Relaxed structures: F-43m ZnS(110) on C2/m Al2O3(100)

3 cells of ZnS(110) on 4 of Al2O3(100), with [001] along [001]; the film is strained by +4.5% and +1.9% in the plane and −2.3% along its normal. The learned potential PET-MAD placed the film on the substrate, for up to three pairs of terminations. DFT then relaxed up to 6 Å on each side of the interface, with the rest of the substrate held and the rest of the film rigid, and the same atoms of each slab alone.

The strained slab of F-43m ZnS(110) alone (30 S and 30 Zn atoms), relaxed in r2SCAN+rVV10:
60
Lattice="0 5.6097 0 -11.6114 0 0 0 0 30.24" pbc="T T F"
S -11.118 1.388 6.701
S -7.247 1.389 6.7
S -3.377 1.388 6.7
Zn -9.183 0.347 7.241
Zn -5.314 0.348 7.241
Zn -1.443 0.347 7.24
Zn -11.116 2.772 8.556
Zn -7.246 2.772 8.556
Zn -3.375 2.771 8.556
S -9.182 4.135 8.633
S -5.311 4.135 8.632
S -1.441 4.134 8.632
S -11.117 1.343 10.47
S -7.247 1.343 10.47
S -3.377 1.343 10.471
Zn -9.181 5.579 10.508
Zn -5.312 5.579 10.507
Zn -1.441 5.579 10.507
Zn -11.118 2.762 12.337
Zn -7.248 2.762 12.337
Zn -3.377 2.762 12.337
S -9.183 4.129 12.337
S -5.313 4.129 12.337
S -1.442 4.129 12.337
S -11.118 1.324 14.192
S -7.248 1.324 14.192
S -3.377 1.324 14.192
Zn -9.183 5.566 14.192
Zn -5.312 5.566 14.192
Zn -1.442 5.566 14.192
Zn -11.118 2.762 16.047
Zn -7.248 2.762 16.047
Zn -3.377 2.762 16.047
S -9.183 4.129 16.046
S -5.313 4.129 16.046
S -1.442 4.129 16.046
S -11.118 1.324 17.901
S -7.248 1.324 17.901
S -3.377 1.324 17.901
Zn -9.183 5.566 17.902
Zn -5.312 5.566 17.902
Zn -1.442 5.566 17.902
Zn -11.117 2.773 19.729
Zn -7.247 2.773 19.729
Zn -3.376 2.773 19.729
S -9.182 4.148 19.769
S -5.312 4.148 19.769
S -1.441 4.148 19.769
S -11.117 1.33 21.608
S -7.247 1.33 21.608
S -3.376 1.33 21.608
Zn -9.181 5.576 21.682
Zn -5.311 5.576 21.682
Zn -1.44 5.576 21.682
Zn -11.119 3.152 22.999
Zn -7.248 3.152 22.999
Zn -3.378 3.152 22.999
S -9.183 4.193 23.54
S -5.312 4.193 23.54
S -1.442 4.193 23.54
